Relaxed point defects in CaGe2O5 (Pbam)

Each is one defect in a periodic cell, named by the atoms that it adds and removes. Nearby atoms may have rearranged, and its site needn't be the most stable one. Unless it was free, the lattice is the bulk crystal's, which may come from another functional.

O in place of one Ca atom (Ca15Ge32O81, charge +2, atomic moments summing to 1.8 μB), loosely relaxed in r2SCAN:
128
Lattice="0 0 11.4447 -7.3145 -8.2941 5.7224 7.3145 -8.2941 5.7224" pbc="T T T"
O 0.825 -1.625 1.479
O 2.528 -3.505 2.869
Ge 0.803 -2.907 2.853
O 0.013 -4.143 4.036
O -4.332 -5.886 4.219
O 2.86 -5.855 4.244
O 0.77 -1.713 4.252
O 1.165 -7.837 5.704
Ca -2.591 -6.909 5.668
Ca 4.617 -6.899 5.736
Ca 0.99 -5.522 5.715
O -2.526 -4.604 5.731
O 2.496 -3.689 5.728
Ca -0.959 -2.781 5.693
O -5.973 -7.566 5.923
Ge 0.012 -8.286 7.117
O -4.753 -5.995 7.058
Ge 3.659 -4.149 7.141
O 0.783 -10.016 7.178
O -0.773 -6.568 7.174
O 2.866 -5.861 7.21
O 0.775 -1.697 7.227
Ge 7.237 -8.27 7.251
O 3.637 -8.308 7.376
O -3.606 -8.229 7.443
O 0.001 -4.131 7.386
O 2.523 -11.853 8.545
Ge -0.821 -5.341 8.54
O -2.617 -4.816 8.456
Ge 0.823 -11.206 8.561
Ge -2.813 -9.559 8.621
Ge 4.405 -9.516 8.571
O -1.128 -8.886 8.579
O 6.146 -8.945 8.618
O -6.233 -7.686 8.647
O 1.133 -7.701 8.573
Ge 2.851 -7.071 8.582
O 2.503 -3.522 8.597
Ge 0.79 -2.902 8.602
Ge -4.492 -7.264 8.707
O 0.004 -12.461 9.703
O -3.673 -8.414 9.848
O 3.653 -8.278 9.768
O -0.08 -4.07 9.763
O 4.422 -10.723 9.949
O 0.791 -10.02 9.949
O -0.793 -6.544 9.931
O -4.443 -5.905 9.873
Ge -3.65 -12.446 10.047
Ge 3.615 -12.42 10.021
O -2.804 -10.771 9.979
Ge -0.001 -8.287 10.022
O 2.837 -5.855 9.967
Ge -3.646 -4.157 9.985
Ge 3.635 -4.144 10.04
O 0.825 -1.61 9.997
Ge 7.267 -8.312 10.084
O 2.496 -11.925 11.431
Ca -0.9 -11.16 11.447
Ca 2.664 -9.624 11.421
O -1.148 -8.773 11.43
O 1.151 -7.818 11.429
Ca 4.597 -6.895 11.446
Ca 0.951 -5.501 11.425
O -2.491 -4.624 11.386
O 2.479 -3.661 11.45
Ca -0.989 -2.735 11.444
O -2.505 -12.919 11.457
Ca -4.645 -9.713 11.495
O 6.122 -8.767 11.47
O -6.163 -7.838 11.451
Ca -2.642 -6.936 11.452
O 1.611 -14.482 11.815
Ge 3.679 -12.243 12.785
Ge -0.002 -8.297 12.842
Ge 7.302 -8.289 12.841
Ge -3.641 -4.161 12.819
O -2.861 -10.737 12.932
O 4.488 -10.628 12.899
O 0.794 -10.023 12.915
O -0.767 -6.555 12.911
O -4.428 -5.881 12.894
O 2.826 -5.842 12.928
Ge 3.634 -4.145 12.863
O -0.908 -14.919 13.011
O -3.656 -8.308 13.108
O 3.64 -8.258 13.12
O -0.014 -4.085 13.096
O -0.035 -12.464 13.17
O 2.522 -11.883 14.246
Ge -0.825 -13.664 14.333
O -2.542 -13.041 14.334
Ge 0.793 -11.232 14.293
Ge -2.854 -9.524 14.306
Ge 4.427 -9.458 14.31
O -1.136 -8.894 14.295
O 6.166 -8.901 14.292
O 1.135 -7.706 14.294
O -6.189 -7.632 14.309
Ge -4.434 -7.095 14.281
Ge 2.839 -7.053 14.309
Ge -0.793 -5.341 14.29
O -2.524 -4.738 14.287
O 0.005 -12.455 15.519
O -3.67 -8.301 15.501
O 3.65 -8.281 15.514
O 4.441 -10.731 15.637
O -0.812 -14.878 15.721
O -2.878 -10.719 15.698
O 0.788 -10.028 15.671
Ge 0.009 -8.293 15.737
Ge 7.256 -8.245 15.655
O -0.77 -6.567 15.664
O 2.504 -12.015 17.114
Ca 2.659 -9.686 17.15
Ca 0.996 -13.83 17.169
O -2.522 -12.893 17.178
Ca -1.005 -11.055 17.155
Ca -4.569 -9.682 17.183
O -1.152 -8.756 17.152
O 6.3 -8.686 17.166
O -0.793 -14.869 18.637
O -2.885 -10.7 18.647
O 4.436 -10.725 18.614
O -0.026 -12.434 18.833
Ge -0.817 -13.675 20.026
O -2.535 -13.056 20.017
O -0.869 -14.892 21.386

O in place of one Ca atom (Ca15Ge32O81, charge -2), loosely relaxed in r2SCAN:
128
Lattice="0 0 11.4447 -7.3145 -8.2941 5.7224 7.3145 -8.2941 5.7224" pbc="T T T"
O 0.766 -1.659 1.465
O 2.526 -3.509 2.846
Ge 0.801 -2.894 2.839
O 0.014 -4.111 4.039
O -4.086 -5.942 4.169
O 2.835 -5.851 4.23
O 0.843 -1.688 4.229
Ge -3.665 -4.17 4.334
O 1.161 -7.83 5.722
O -6.217 -7.746 5.723
Ca -2.683 -6.928 5.721
Ca 4.597 -6.906 5.721
Ca 0.961 -5.505 5.721
O -2.439 -4.58 5.722
O 2.49 -3.676 5.722
Ca -0.998 -2.764 5.723
Ge 0.002 -8.295 7.137
Ge -3.663 -4.171 7.111
O 0.766 -10.028 7.205
Ge 7.231 -8.215 7.159
O -0.756 -6.555 7.21
O 2.837 -5.851 7.212
O 0.843 -1.687 7.216
O -4.082 -5.944 7.277
O -3.74 -8.401 7.399
O 3.615 -8.3 7.398
O 0.015 -4.112 7.406
O 2.508 -11.889 8.587
Ge 0.779 -11.276 8.576
Ge -2.867 -9.536 8.579
Ge 4.434 -9.506 8.589
O 6.186 -8.979 8.615
O -1.152 -8.88 8.577
O 1.137 -7.71 8.59
O -6.204 -7.613 8.578
Ge -4.438 -7.091 8.585
Ge 2.854 -7.073 8.589
Ge -0.785 -5.337 8.598
O -2.445 -4.615 8.629
O 2.526 -3.508 8.598
Ge 0.802 -2.893 8.606
O -0.075 -12.437 9.716
O -3.633 -8.29 9.781
O 3.666 -8.269 9.785
O 0.035 -4.128 9.799
Ge -3.659 -12.438 10.029
O -2.867 -10.729 9.971
O 4.403 -10.705 9.967
O 0.797 -10.028 9.951
Ge -7.302 -8.287 10.038
Ge -0.002 -8.321 10.035
O -0.77 -6.573 9.97
O -4.408 -5.873 9.984
O 2.841 -5.856 9.967
Ge -3.648 -4.144 10.029
O 0.767 -1.659 9.981
O 1.089 -14.551 11.444
O -2.524 -12.911 11.445
O 2.527 -11.991 11.445
Ca -0.86 -11.207 11.446
Ca -4.602 -9.667 11.445
Ca 2.675 -9.704 11.445
O -1.156 -8.794 11.444
O 6.174 -8.774 11.445
O -6.131 -7.838 11.445
O 1.158 -7.846 11.444
Ca -2.661 -6.907 11.445
Ca 4.651 -6.924 11.444
Ca 0.98 -5.53 11.443
O -2.482 -4.592 11.445
O 2.501 -3.676 11.445
Ca -0.992 -2.742 11.446
Ge -3.658 -12.438 12.86
O -2.865 -10.729 12.92
O 4.404 -10.706 12.924
O 0.797 -10.029 12.939
Ge -7.303 -8.287 12.852
Ge -0.003 -8.323 12.852
O -0.77 -6.574 12.919
O -4.407 -5.874 12.905
O 2.841 -5.857 12.92
Ge -3.648 -4.145 12.861
O -1.085 -14.979 13.076
O -3.633 -8.29 13.11
O 3.666 -8.269 13.104
O 0.036 -4.13 13.09
O -0.073 -12.44 13.174
Ge -0.805 -13.678 14.306
O -2.547 -13.05 14.325
O 2.508 -11.89 14.302
Ge 0.779 -11.277 14.314
Ge -2.866 -9.535 14.312
Ge 4.434 -9.506 14.301
O 6.186 -8.98 14.276
O -1.151 -8.88 14.312
O 1.136 -7.71 14.298
O -6.204 -7.614 14.313
Ge -4.438 -7.091 14.305
Ge 2.854 -7.073 14.298
Ge -0.785 -5.337 14.29
O -2.446 -4.617 14.261
O 0.015 -12.483 15.549
O -3.739 -8.399 15.492
O 3.614 -8.3 15.491
O -0.786 -14.882 15.725
O -2.826 -10.751 15.696
O 4.399 -10.689 15.709
O 0.767 -10.028 15.685
Ge 7.232 -8.216 15.732
O -0.755 -6.556 15.678
Ge -3.652 -12.444 15.757
Ge 0.003 -8.295 15.752
Ca 1.007 -13.833 17.167
O -2.506 -12.927 17.167
O 2.503 -11.984 17.167
Ca -0.964 -11.087 17.169
Ca -4.666 -9.679 17.168
Ca 2.662 -9.682 17.168
O -1.155 -8.753 17.167
O 6.125 -8.744 17.168
O -0.787 -14.882 18.61
Ge -3.651 -12.446 18.577
O -2.825 -10.753 18.64
O 4.401 -10.69 18.627
O 0.016 -12.484 18.787
Ge -0.805 -13.679 20.03
O -2.547 -13.051 20.01
O -1.084 -14.98 21.259

O in place of one Ca atom (Ca15Ge32O81, charge -4), loosely relaxed in r2SCAN:
128
Lattice="0 0 11.4447 -7.3145 -8.2941 5.7224 7.3145 -8.2941 5.7224" pbc="T T T"
O 0.798 -1.724 1.503
O 2.414 -3.763 2.807
Ge 0.794 -2.947 2.861
O -0.016 -4.161 4.061
O -4.269 -5.949 4.254
O 2.848 -5.934 4.271
Ge 3.582 -4.197 4.31
O 0.796 -1.755 4.268
Ge 0.021 -0.027 4.32
O 1.182 -7.833 5.705
Ca 4.665 -6.933 5.74
Ca 0.967 -5.526 5.74
O -2.498 -4.619 5.72
Ca -1.012 -2.803 5.735
O -6.125 -7.815 5.755
Ca -2.703 -6.947 5.762
O 2.444 -3.751 5.785
Ge 0.035 -8.259 7.14
Ge -3.686 -4.221 7.131
O 0.771 -9.989 7.208
O -0.685 -6.478 7.159
O 2.91 -5.884 7.214
O 0.846 -1.701 7.227
Ge 0.006 -0.019 7.165
O -4.242 -5.977 7.273
O 3.669 -8.323 7.405
O 0.018 -4.095 7.427
O -3.585 -8.44 7.461
O 2.492 -11.849 8.58
Ge 0.576 -11.21 8.639
Ge -2.612 -9.7 8.644
Ge 4.475 -9.531 8.602
O 6.213 -8.954 8.608
O -1.128 -8.514 8.57
O -6.124 -7.706 8.622
O 1.201 -7.643 8.577
Ge -4.326 -7.19 8.628
Ge 2.916 -7.085 8.599
Ge -0.755 -5.342 8.614
O -2.467 -4.723 8.634
O 2.542 -3.542 8.604
Ge 0.822 -2.896 8.623
O -1.191 -10.843 9.049
O 0.26 -12.702 9.778
O -3.477 -8.291 9.843
O 3.731 -8.274 9.796
O 0.031 -4.105 9.814
O -3.379 -10.714 9.966
O 4.426 -10.735 9.978
O 0.998 -9.941 9.962
Ge 0.076 -8.304 10.029
O -0.659 -6.508 10.034
O -4.406 -5.908 10.002
O 2.882 -5.875 9.977
O 0.828 -1.687 9.996
Ge 3.555 -12.47 10.055
Ge -3.646 -4.193 10.057
Ca -0.805 -11.258 11.329
O -2.521 -12.905 11.418
O -1.092 -8.822 11.429
O 2.505 -3.728 11.434
O 2.5 -11.981 11.491
Ca -4.641 -9.666 11.465
Ca 2.733 -9.704 11.465
O 6.172 -8.797 11.462
O -6.148 -7.856 11.463
O 1.209 -7.831 11.479
Ca -2.617 -6.928 11.462
Ca 4.677 -6.941 11.471
Ca 0.997 -5.53 11.469
O -2.497 -4.614 11.487
Ca -0.984 -2.753 11.467
Ge 0.034 -8.347 12.849
Ge 0.052 -16.525 12.864
Ge -3.642 -12.45 12.858
O -2.857 -10.741 12.917
O -0.758 -6.609 12.939
O -4.423 -5.897 12.935
O 2.902 -5.948 12.903
Ge 3.667 -4.207 12.861
O -0.904 -14.938 13.026
O 4.439 -10.765 12.96
O 0.854 -10.035 12.952
O -3.613 -8.296 13.132
O 3.711 -8.324 13.134
O -0.041 -4.15 13.108
O -0.055 -12.427 13.175
Ge -0.771 -13.675 14.319
O -2.514 -13.07 14.322
O 2.519 -11.905 14.33
Ge 0.795 -11.276 14.325
Ge 4.481 -9.553 14.333
Ge -2.846 -9.55 14.315
O 6.218 -9.01 14.321
O -1.119 -8.929 14.305
O -6.173 -7.665 14.333
O 1.154 -7.727 14.313
Ge -4.429 -7.101 14.336
Ge 2.884 -7.126 14.317
Ge -0.819 -5.369 14.308
O -2.508 -4.719 14.306
O -3.677 -8.391 15.514
O 3.649 -8.349 15.52
O 0.023 -12.483 15.564
O -0.76 -14.899 15.721
O -2.805 -10.771 15.693
O 4.429 -10.746 15.729
O 0.783 -10.041 15.702
O -0.787 -6.598 15.682
Ge -3.633 -12.462 15.765
Ge 0.005 -8.314 15.757
Ca 1.004 -13.852 17.195
O -2.482 -12.957 17.165
O 2.498 -12 17.178
Ca -0.974 -11.091 17.238
Ca -4.631 -9.691 17.24
Ca 2.662 -9.704 17.207
O 6.18 -8.765 17.208
O -1.143 -8.75 17.175
Ge 3.629 -12.444 18.624
O -2.964 -10.79 18.591
O 4.445 -10.723 18.65
O -0.78 -14.915 18.658
O 0.01 -12.514 18.804
O -2.548 -13.126 20.048
Ge -0.752 -13.691 20.083
O -0.996 -15.009 21.329
Ge 0.035 -16.524 21.54

O in place of one Ca atom (Ca15Ge32O81, charge +1, atomic moments summing to 0.9 μB), loosely relaxed in r2SCAN:
128
Lattice="0 0 11.4447 -7.3145 -8.2941 5.7224 7.3145 -8.2941 5.7224" pbc="T T T"
O 0.817 -1.622 1.475
O 2.529 -3.499 2.867
Ge 0.801 -2.906 2.851
O 0.018 -4.148 4.036
O -4.325 -5.9 4.229
O 2.86 -5.851 4.241
O 0.768 -1.715 4.25
O 1.161 -7.835 5.704
Ca -2.586 -6.912 5.662
Ca 4.631 -6.892 5.734
Ca 0.997 -5.525 5.715
O -2.534 -4.609 5.736
O 2.501 -3.69 5.726
Ca -0.963 -2.779 5.688
O -5.976 -7.57 5.934
Ge 0.013 -8.295 7.12
O -4.786 -5.985 7.07
O 0.771 -10.018 7.187
O -0.772 -6.57 7.172
O 2.868 -5.86 7.21
O 0.775 -1.697 7.224
Ge 7.216 -8.269 7.254
O 3.635 -8.31 7.378
O 0.001 -4.131 7.382
O -3.603 -8.218 7.451
O 2.512 -11.854 8.539
Ge -0.818 -5.343 8.538
O -2.615 -4.82 8.455
Ge 0.778 -11.246 8.563
Ge -2.807 -9.562 8.622
Ge 4.397 -9.527 8.575
O 6.143 -8.969 8.623
O -1.131 -8.876 8.581
O -6.227 -7.696 8.646
O 1.134 -7.682 8.568
Ge 2.856 -7.071 8.583
O 2.499 -3.521 8.599
Ge 0.785 -2.898 8.603
Ge -4.489 -7.273 8.725
O -0.018 -12.427 9.727
O 3.658 -8.277 9.77
O -0.084 -4.067 9.765
O 4.417 -10.734 9.95
O 0.814 -10.001 9.932
O -3.666 -8.418 9.858
O -0.788 -6.544 9.929
O -4.442 -5.909 9.878
Ge -3.639 -12.446 10.043
Ge 3.597 -12.441 10.011
O -2.806 -10.768 9.98
Ge 0.013 -8.296 10.021
O 2.84 -5.854 9.968
Ge -3.657 -4.158 9.979
Ge 3.642 -4.144 10.038
O 0.817 -1.606 9.997
Ge 7.262 -8.304 10.083
O 2.502 -11.919 11.434
Ca -0.862 -11.176 11.439
Ca 2.655 -9.623 11.413
O -1.138 -8.768 11.43
O -6.159 -7.845 11.447
O 1.156 -7.804 11.429
Ca 0.957 -5.498 11.424
O -2.497 -4.62 11.382
O 2.483 -3.658 11.449
Ca -0.997 -2.734 11.441
O -2.506 -12.917 11.459
Ca -4.644 -9.713 11.502
O 6.125 -8.772 11.471
Ca -2.633 -6.935 11.46
Ca 4.616 -6.893 11.451
O 1.568 -14.49 11.852
Ge 3.678 -12.233 12.788
Ge 0.012 -8.303 12.843
Ge -3.651 -4.157 12.821
Ge -3.649 -12.44 12.865
O -2.866 -10.731 12.93
O 4.494 -10.625 12.903
O 0.814 -10.007 12.925
O -0.758 -6.554 12.91
O -4.419 -5.881 12.892
O 2.824 -5.838 12.93
Ge 3.642 -4.145 12.864
O -0.914 -14.928 13.02
O -3.649 -8.301 13.114
O 3.64 -8.256 13.119
O -0.013 -4.08 13.089
O -0.052 -12.436 13.156
O 2.516 -11.889 14.245
Ge -0.807 -13.646 14.323
O -2.542 -13.043 14.331
Ge 0.766 -11.251 14.292
Ge -2.853 -9.523 14.306
Ge 4.423 -9.453 14.311
O -1.137 -8.888 14.294
O 6.168 -8.929 14.285
O 1.138 -7.693 14.3
O -6.18 -7.642 14.307
Ge -4.43 -7.083 14.293
Ge 2.846 -7.052 14.31
Ge -0.79 -5.338 14.288
O -2.511 -4.729 14.276
O 0.024 -12.469 15.54
O -3.666 -8.311 15.505
O 3.646 -8.283 15.519
O 4.436 -10.732 15.633
Ge 7.235 -8.236 15.641
O -0.812 -14.884 15.71
O -2.873 -10.722 15.698
O 0.782 -10.028 15.667
Ge 0.01 -8.299 15.736
O -0.771 -6.568 15.663
O 2.507 -12.013 17.109
Ca 0.966 -13.827 17.172
O -2.522 -12.893 17.177
Ca -0.975 -11.075 17.156
Ca -4.568 -9.683 17.179
Ca 2.645 -9.686 17.156
O -1.152 -8.757 17.152
O 6.286 -8.691 17.161
Ge -0.011 -16.571 18.564
O -0.795 -14.874 18.646
O -2.886 -10.694 18.643
O 4.43 -10.72 18.608
O -0.002 -12.455 18.782
Ge -0.786 -13.637 20.032
O -2.535 -13.053 20.013
O -0.892 -14.903 21.363

O in place of one Ca atom (Ca15Ge32O81, charge -1, atomic moments summing to 0.9 μB), loosely relaxed in r2SCAN:
128
Lattice="0 0 11.4447 -7.3145 -8.2941 5.7224 7.3145 -8.2941 5.7224" pbc="T T T"
O 0.789 -1.636 1.457
O 2.525 -3.512 2.844
Ge 0.805 -2.894 2.842
O 0.015 -4.114 4.039
O -4.195 -5.939 4.208
O 2.84 -5.853 4.233
O 0.835 -1.688 4.226
Ge -3.677 -4.171 4.333
Ge 3.655 -4.144 4.308
O 1.16 -7.832 5.722
O -6.215 -7.631 5.723
Ca -2.662 -6.92 5.722
Ca 4.601 -6.906 5.721
Ca 0.966 -5.51 5.721
O -2.459 -4.591 5.722
O 2.491 -3.676 5.722
Ca -1.004 -2.772 5.723
Ge 0.001 -8.296 7.137
Ge -3.675 -4.171 7.112
Ge 3.655 -4.145 7.136
O 0.766 -10.028 7.206
Ge 7.219 -8.25 7.214
O -0.762 -6.557 7.21
O -4.193 -5.939 7.237
O 2.841 -5.853 7.21
O 0.835 -1.688 7.219
O -3.724 -8.382 7.393
O 3.635 -8.297 7.394
O 0.016 -4.115 7.406
O 2.509 -11.883 8.584
Ge 0.779 -11.27 8.578
Ge -2.861 -9.536 8.58
Ge 4.419 -9.516 8.595
O 6.172 -8.972 8.624
O -1.15 -8.878 8.578
O 1.137 -7.711 8.585
O -6.199 -7.626 8.581
Ge -4.432 -7.092 8.589
Ge 2.852 -7.076 8.586
Ge -0.787 -5.335 8.593
O -2.473 -4.663 8.613
O 2.525 -3.512 8.6
Ge 0.805 -2.894 8.603
O -0.059 -12.446 9.725
O -3.633 -8.293 9.777
O 3.652 -8.281 9.783
O 0.018 -4.104 9.797
O -2.864 -10.732 9.968
O 4.405 -10.717 9.968
O 0.791 -10.028 9.952
Ge 0.001 -8.316 10.035
O -0.76 -6.563 9.968
O -4.413 -5.876 9.978
O 2.842 -5.861 9.966
Ge 3.664 -4.16 10.034
Ge -3.65 -4.147 10.031
O 0.79 -1.637 9.989
Ge -7.302 -8.287 10.051
O 1.119 -14.525 11.446
O -2.52 -12.914 11.444
O 2.509 -11.997 11.445
Ca -0.872 -11.187 11.445
Ca -4.599 -9.67 11.445
Ca 2.663 -9.705 11.445
O -1.155 -8.784 11.444
O 6.17 -8.775 11.445
O -6.13 -7.834 11.446
O 1.159 -7.843 11.444
Ca -2.655 -6.909 11.445
Ca 4.639 -6.931 11.445
Ca 0.977 -5.528 11.443
O -2.483 -4.597 11.445
O 2.502 -3.683 11.444
Ca -0.998 -2.748 11.446
Ge -7.303 -8.288 12.84
O -2.863 -10.733 12.923
O 4.407 -10.717 12.923
O 0.791 -10.028 12.938
Ge 0 -8.316 12.853
O -0.76 -6.563 12.921
O -4.412 -5.877 12.911
O 2.842 -5.862 12.922
Ge 3.664 -4.161 12.855
Ge -3.65 -4.148 12.859
O -0.997 -14.949 13.023
O -3.633 -8.294 13.113
O 3.652 -8.281 13.106
O 0.019 -4.106 13.093
O -0.058 -12.447 13.165
Ge -0.803 -13.668 14.311
O -2.544 -13.06 14.32
O 2.51 -11.882 14.305
Ge 0.78 -11.27 14.312
Ge -2.86 -9.536 14.312
Ge 4.418 -9.516 14.296
O 6.172 -8.974 14.267
O -1.15 -8.878 14.311
O 1.137 -7.711 14.303
O -6.2 -7.626 14.31
Ge -4.432 -7.093 14.301
Ge 2.851 -7.075 14.303
Ge -0.787 -5.335 14.296
O -2.474 -4.664 14.277
O 0.012 -12.479 15.545
O -3.724 -8.382 15.498
O 3.634 -8.297 15.495
O -0.794 -14.888 15.711
O -2.834 -10.752 15.696
O 4.411 -10.698 15.703
O 0.767 -10.028 15.684
Ge 7.219 -8.251 15.677
O -0.762 -6.557 15.679
Ge 0.001 -8.295 15.752
Ca 1.005 -13.827 17.167
O -2.505 -12.932 17.167
O 2.503 -11.986 17.167
Ca -0.964 -11.086 17.168
Ca -4.61 -9.707 17.168
Ca 2.656 -9.683 17.168
O -1.157 -8.755 17.167
O 6.195 -8.732 17.168
O -0.794 -14.889 18.623
O -2.833 -10.753 18.64
O 4.412 -10.698 18.633
O 0.013 -12.48 18.79
Ge -0.803 -13.669 20.023
O -2.544 -13.061 20.015
O -0.998 -14.95 21.31

O in place of one Ca atom (Ca15Ge32O81, charge -3, atomic moments summing to 0.9 μB), loosely relaxed in r2SCAN:
128
Lattice="0 0 11.4447 -7.3145 -8.2941 5.7224 7.3145 -8.2941 5.7224" pbc="T T T"
O 0.795 -1.724 1.501
O 2.439 -3.714 2.835
Ge 0.789 -2.945 2.863
O -0.009 -4.165 4.063
O -4.281 -5.945 4.248
O 2.873 -5.925 4.265
Ge 3.591 -4.19 4.327
O 0.805 -1.75 4.264
Ge 0.013 -0.027 4.32
O -6.135 -7.819 5.746
O 1.189 -7.837 5.708
Ca 4.665 -6.931 5.743
Ca 0.966 -5.537 5.745
O -2.483 -4.625 5.728
Ca -1.001 -2.803 5.739
Ca -2.705 -6.947 5.751
O 2.448 -3.747 5.782
Ge 0.053 -8.28 7.135
Ge -3.684 -4.209 7.129
Ge 3.671 -4.161 7.147
O 0.817 -9.999 7.207
O -0.718 -6.534 7.193
O 2.899 -5.886 7.22
O 0.825 -1.719 7.223
Ge 0 -0.021 7.161
O -4.268 -5.953 7.254
O -3.628 -8.398 7.435
O 3.668 -8.327 7.407
O 0.02 -4.129 7.427
O 2.508 -11.872 8.584
Ge 0.702 -11.236 8.617
Ge -2.764 -9.625 8.617
Ge 4.478 -9.534 8.601
O 6.212 -8.96 8.607
O -1.12 -8.641 8.589
O -6.143 -7.698 8.614
O 1.192 -7.661 8.585
Ge -4.376 -7.141 8.612
Ge 2.916 -7.092 8.601
Ge -0.763 -5.358 8.618
O -2.473 -4.738 8.631
O 2.537 -3.545 8.608
Ge 0.814 -2.912 8.62
O -1.124 -10.721 8.933
O 0.148 -12.608 9.785
O -3.533 -8.287 9.813
O 3.724 -8.285 9.797
O 0.027 -4.129 9.812
O -3.261 -10.712 10.003
O 4.433 -10.743 9.975
O 0.996 -9.957 9.959
O -0.683 -6.549 10.021
O -4.413 -5.9 10
O 2.881 -5.88 9.982
O 0.81 -1.698 9.988
Ge 3.587 -12.481 10.064
Ge 0.097 -8.308 10.053
Ge -3.639 -4.186 10.055
O -2.52 -12.906 11.433
Ca -0.825 -11.231 11.377
O -1.086 -8.826 11.431
O 2.496 -3.729 11.44
O 2.513 -11.977 11.48
Ca -4.648 -9.678 11.474
Ca 2.741 -9.708 11.471
O 6.166 -8.797 11.461
O -6.15 -7.862 11.463
O 1.217 -7.834 11.49
Ca -2.623 -6.939 11.46
Ca 4.671 -6.938 11.467
Ca 0.994 -5.537 11.47
O -2.482 -4.625 11.475
Ca -0.977 -2.755 11.466
Ge 0.038 -16.525 12.856
O -2.857 -10.746 12.924
Ge 0.035 -8.348 12.862
O -0.759 -6.615 12.941
O -4.412 -5.902 12.928
O 2.916 -5.931 12.927
Ge -3.663 -4.165 12.888
Ge 3.654 -4.192 12.868
O -0.915 -14.94 13.026
O 4.453 -10.765 12.96
O 0.845 -10.038 12.954
O -3.619 -8.307 13.129
O 3.705 -8.326 13.134
O -0.024 -4.161 13.113
O -0.055 -12.43 13.178
Ge -0.776 -13.679 14.32
O -2.519 -13.072 14.331
O 2.524 -11.894 14.331
Ge 0.794 -11.279 14.33
Ge -2.848 -9.552 14.319
Ge 4.485 -9.553 14.331
O 6.213 -8.986 14.32
O -1.122 -8.929 14.312
O -6.175 -7.669 14.324
O 1.156 -7.723 14.319
Ge -4.431 -7.103 14.331
Ge 2.886 -7.131 14.321
Ge -0.81 -5.377 14.313
O -2.5 -4.726 14.306
O -3.675 -8.385 15.511
O 3.654 -8.349 15.518
O 0.023 -12.486 15.565
O -0.765 -14.9 15.722
O -2.817 -10.768 15.703
O 4.446 -10.748 15.725
O 0.786 -10.043 15.705
O -0.781 -6.604 15.69
Ge -3.636 -12.463 15.77
Ge 0.008 -8.322 15.762
Ca 1.01 -13.857 17.186
O -2.489 -12.94 17.183
O 2.509 -12.003 17.179
Ca -0.971 -11.099 17.235
Ca -4.658 -9.686 17.208
Ca 2.687 -9.708 17.191
O -1.133 -8.767 17.188
O 6.17 -8.764 17.197
O -2.993 -10.757 18.604
O -0.789 -14.908 18.65
O 4.444 -10.733 18.652
O 0.043 -12.519 18.816
Ge -0.755 -13.698 20.072
O -2.509 -13.025 20.053
O -0.981 -14.986 21.334
Ge 0.026 -16.526 21.53
